Relaxed surfaces of Nb2CAs (P63/mmc)

Miller indices refer to the conventional cell with roughly a = 3.4 Å, c = 11.9 Å. A slab's termination, or an adsorbate's site, needn't be the most stable one. Unless it was free, the lattice is the bulk crystal's, which may come from another functional.

A (10-10) slab (6 As, 6 C and 12 Nb atoms), relaxed in RPBE:
24
Lattice="3.352 0 0 0 12.0482 0 0 0 24.4563" pbc="T T F"
As 1.676 3.012 7.247
Nb 0 1.289 8.609
Nb 0 4.735 8.609
C 1.676 0.069 9.302
C 1.676 5.955 9.302
Nb 0 7.025 10.342
Nb 0 11.047 10.342
As 0 3.012 10.433
As 1.676 9.036 11.003
Nb 1.676 1.203 11.357
Nb 1.676 4.821 11.357
C 0 0 12.228
C 0 6.024 12.228
Nb 1.676 7.227 13.1
Nb 1.676 10.845 13.1
As 1.676 3.012 13.453
As 0 9.036 14.023
Nb 0 1.001 14.114
Nb 0 5.023 14.114
C 1.676 6.093 15.155
C 1.676 11.979 15.155
Nb 0 7.313 15.847
Nb 0 10.759 15.847
As 1.676 9.036 17.21

A (10-10) slab with H added as an adsorbate (12 As, 12 C, 1 H and 24 Nb atoms), relaxed in RPBE with the first 26 atoms held:
49
Lattice="6.704 0 0 0 12.0482 0 0 0 24.4563" pbc="T T F"
As 1.676 3.012 5.997
As 5.028 3.012 5.997
Nb 0 1.289 7.359
Nb 3.352 1.289 7.359
Nb 0 4.735 7.359
Nb 3.352 4.735 7.359
C 1.676 0.069 8.052
C 5.028 0.069 8.052
C 1.676 5.955 8.052
C 5.028 5.955 8.052
Nb 0 7.025 9.092
Nb 3.352 7.025 9.092
Nb 0 11.047 9.092
Nb 3.352 11.047 9.092
As 0 3.012 9.183
As 3.352 3.012 9.183
As 1.676 9.036 9.753
As 5.028 9.036 9.753
Nb 1.676 1.203 10.107
Nb 5.028 1.203 10.107
Nb 1.676 4.821 10.107
Nb 5.028 4.821 10.107
C 0 0 10.978
C 3.352 0 10.978
C 0 6.024 10.978
C 3.352 6.024 10.978
Nb 1.67 10.836 11.843
Nb 5.034 10.836 11.843
Nb 1.672 7.224 11.851
Nb 5.032 7.224 11.851
As 1.676 3.009 12.204
As 5.028 3.009 12.204
As 0 9.037 12.766
As 3.352 9.032 12.778
Nb 0 0.995 12.868
Nb 3.352 0.999 12.861
Nb 0 5.022 12.873
Nb 3.352 5.025 12.861
C 1.682 6.096 13.9
C 5.022 6.096 13.9
C 1.669 11.963 13.891
C 5.035 11.963 13.891
Nb 3.352 7.311 14.605
Nb 0 10.717 14.597
Nb 3.352 10.76 14.601
Nb 0 7.219 14.743
As 1.701 9.055 15.974
As 5.003 9.055 15.974
H 0 6.171 16.216

A (10-10) slab with H added as an adsorbate (12 As, 12 C, 1 H and 24 Nb atoms), relaxed in RPBE with the first 26 atoms held:
49
Lattice="6.704 0 0 0 12.0482 0 0 0 24.4563" pbc="T T F"
As 1.676 3.012 5.997
As 5.028 3.012 5.997
Nb 0 1.289 7.359
Nb 3.352 1.289 7.359
Nb 0 4.735 7.359
Nb 3.352 4.735 7.359
C 1.676 0.069 8.052
C 5.028 0.069 8.052
C 1.676 5.955 8.052
C 5.028 5.955 8.052
Nb 0 7.025 9.092
Nb 3.352 7.025 9.092
Nb 0 11.047 9.092
Nb 3.352 11.047 9.092
As 0 3.012 9.183
As 3.352 3.012 9.183
As 1.676 9.036 9.753
As 5.028 9.036 9.753
Nb 1.676 1.203 10.107
Nb 5.028 1.203 10.107
Nb 1.676 4.821 10.107
Nb 5.028 4.821 10.107
C 0 0 10.978
C 3.352 0 10.978
C 0 6.024 10.978
C 3.352 6.024 10.978
Nb 1.676 7.225 11.858
Nb 5.028 7.224 11.871
Nb 1.676 10.848 11.858
Nb 5.028 10.848 11.871
As 1.676 3.012 12.191
As 5.028 3.012 12.185
As 0.001 9.036 12.794
As 3.351 9.036 12.794
Nb 0.003 1.014 12.859
Nb 3.35 1.014 12.86
Nb 0.003 5.01 12.859
Nb 3.35 5.01 12.86
C 1.676 6.072 13.9
C 5.028 6.056 13.898
C 1.676 12 13.901
C 5.028 12.016 13.898
Nb 3.381 7.28 14.589
Nb 6.675 7.28 14.589
Nb 3.382 10.792 14.59
Nb 6.674 10.792 14.589
As 1.675 9.036 15.899
As 5.029 9.036 15.942
H 1.667 9.036 17.427

A (10-10) slab with H added as an adsorbate (12 As, 12 C, 1 H and 24 Nb atoms), relaxed in RPBE with the first 26 atoms held:
49
Lattice="6.704 0 0 0 12.0482 0 0 0 24.4563" pbc="T T F"
As 1.676 3.012 5.997
As 5.028 3.012 5.997
Nb 0 1.289 7.359
Nb 3.352 1.289 7.359
Nb 0 4.735 7.359
Nb 3.352 4.735 7.359
C 1.676 0.069 8.052
C 5.028 0.069 8.052
C 1.676 5.955 8.052
C 5.028 5.955 8.052
Nb 0 7.025 9.092
Nb 3.352 7.025 9.092
Nb 0 11.047 9.092
Nb 3.352 11.047 9.092
As 0 3.012 9.183
As 3.352 3.012 9.183
As 1.676 9.036 9.753
As 5.028 9.036 9.753
Nb 1.676 1.203 10.107
Nb 5.028 1.203 10.107
Nb 1.676 4.821 10.107
Nb 5.028 4.821 10.107
C 0 0 10.978
C 3.352 0 10.978
C 0 6.024 10.978
C 3.352 6.024 10.978
Nb 1.665 7.23 11.832
Nb 5.039 7.23 11.832
Nb 1.668 10.837 11.844
Nb 5.036 10.837 11.844
As 1.667 3.006 12.215
As 5.037 3.006 12.215
Nb 3.352 5.014 12.845
As 0 9.02 12.803
As 3.352 9.037 12.75
Nb 0 0.987 12.877
Nb 3.352 0.994 12.867
Nb 0 5.025 12.95
C 1.758 6.145 13.824
C 4.946 6.145 13.824
C 1.675 11.957 13.899
C 5.029 11.957 13.899
Nb 3.352 7.344 14.591
Nb 0 10.727 14.61
Nb 3.352 10.739 14.598
Nb 0 7.155 14.686
H 0 5.26 15.089
As 1.655 9.016 15.963
As 5.049 9.016 15.963
